Relaxed structures: P-6m2 WC(10-10) on Pm-3m CoAl(110)

4 cells of WC(10-10) on 3 of CoAl(110), with [0001] along [001]; the film is strained by +2.8% and −0.6% in the plane and −0.5% along its normal. The learned potential PET-MAD placed the film on the substrate, for up to three pairs of terminations. DFT then relaxed up to 6 Å on each side of the interface, with the rest of the substrate held and the rest of the film rigid, and the same atoms of each slab alone.

The interface (18 Al, 20 C, 18 Co and 20 W atoms), relaxed in r2SCAN+rVV10:
76
Lattice="2.8165 0 0 0 11.9494 0 0 0 35.84" pbc="T T F"
Al 1.409 0.005 6.721
Al 1.409 3.988 6.721
Al 1.409 7.971 6.721
Co 0.001 1.994 6.88
Co 0.001 5.978 6.88
Co 0.001 9.961 6.88
Co 0.001 -0.001 8.817
Al 1.408 1.991 8.771
Co 0.001 3.982 8.817
Al 1.408 5.974 8.771
Co 0.001 7.966 8.817
Al 1.408 9.957 8.771
Al 1.408 0 10.764
Co 0 1.992 10.774
Al 1.408 3.983 10.764
Co 0 5.975 10.774
Al 1.408 7.966 10.764
Co 0 9.958 10.774
Al 1.408 5.988 12.743
Co 2.816 0.027 12.772
Al 1.408 2.013 12.767
Co 2.816 3.993 12.78
Co 2.816 7.991 12.751
Al 1.408 9.987 12.751
Co 2.816 6.008 14.708
Al 1.408 8.03 14.725
Co 2.816 10.013 14.745
Al 1.408 0.033 14.763
Co 2.816 2.027 14.792
Al 1.408 4.021 14.802
Al 1.408 6.149 16.623
Co 2.816 8.07 16.711
Al 1.408 10.016 16.739
Al 1.408 1.963 16.759
Co 2.816 11.94 16.794
Co 2.816 4.115 16.863
C 2.816 1.287 18.398
C 2.816 7.209 18.439
C 2.816 10.33 18.404
C 2.816 4.261 18.708
W 1.407 8.732 19.17
W 1.407 11.77 19.225
W 1.407 2.801 19.267
W 1.407 5.729 19.287
C 2.816 2.766 20.936
C 2.816 5.798 20.938
C 2.816 8.769 20.865
C 2.816 11.747 20.905
W 1.407 1.28 21.734
W 1.407 7.293 21.723
W 1.407 10.256 21.704
W 1.407 4.276 21.752
C 2.816 1.295 23.401
C 2.816 4.282 23.401
C 2.816 7.27 23.401
C 2.816 10.257 23.401
W 1.407 2.788 24.227
W 1.407 5.776 24.227
W 1.407 8.763 24.227
W 1.407 11.75 24.227
C 2.812 2.789 25.899
C 2.812 5.777 25.899
C 2.812 8.764 25.899
C 2.812 11.751 25.899
W 1.406 1.295 26.744
W 1.406 4.282 26.744
W 1.406 7.269 26.744
W 1.406 10.257 26.744
C 2.812 1.294 28.451
C 2.812 4.282 28.451
C 2.812 7.269 28.451
C 2.812 10.256 28.451
W 1.405 2.787 29.148
W 1.405 5.774 29.148
W 1.405 8.762 29.148
W 1.405 11.749 29.148

The strained slab of P-6m2 WC(10-10) alone (20 C and 20 W atoms), relaxed in r2SCAN+rVV10:
40
Lattice="2.8165 0 0 0 11.9494 0 0 0 24" pbc="T T F"
C 2.81 1.496 6.72
C 2.81 4.483 6.72
C 2.81 7.47 6.72
C 2.81 10.458 6.72
W 1.402 0.002 7.314
W 1.402 2.989 7.314
W 1.402 5.977 7.314
W 1.402 8.964 7.314
C 2.81 0.002 9.026
C 2.81 2.989 9.026
C 2.81 5.977 9.026
C 2.81 8.964 9.026
W 1.402 1.496 9.839
W 1.402 4.483 9.839
W 1.402 7.47 9.838
W 1.402 10.458 9.838
C 2.81 1.496 11.512
C 2.81 4.483 11.512
C 2.81 7.471 11.512
C 2.81 10.458 11.512
W 1.401 0.002 12.338
W 1.401 2.989 12.338
W 1.401 5.977 12.338
W 1.401 8.964 12.338
C 2.806 0.003 14.01
C 2.806 2.99 14.01
C 2.806 5.978 14.01
C 2.806 8.965 14.01
W 1.4 1.496 14.855
W 1.4 4.483 14.855
W 1.4 7.47 14.855
W 1.4 10.458 14.855
C 2.806 1.495 16.561
C 2.806 4.482 16.561
C 2.806 7.47 16.561
C 2.806 10.457 16.561
W 1.399 0.001 17.259
W 1.399 2.988 17.259
W 1.399 5.975 17.259
W 1.399 8.963 17.259
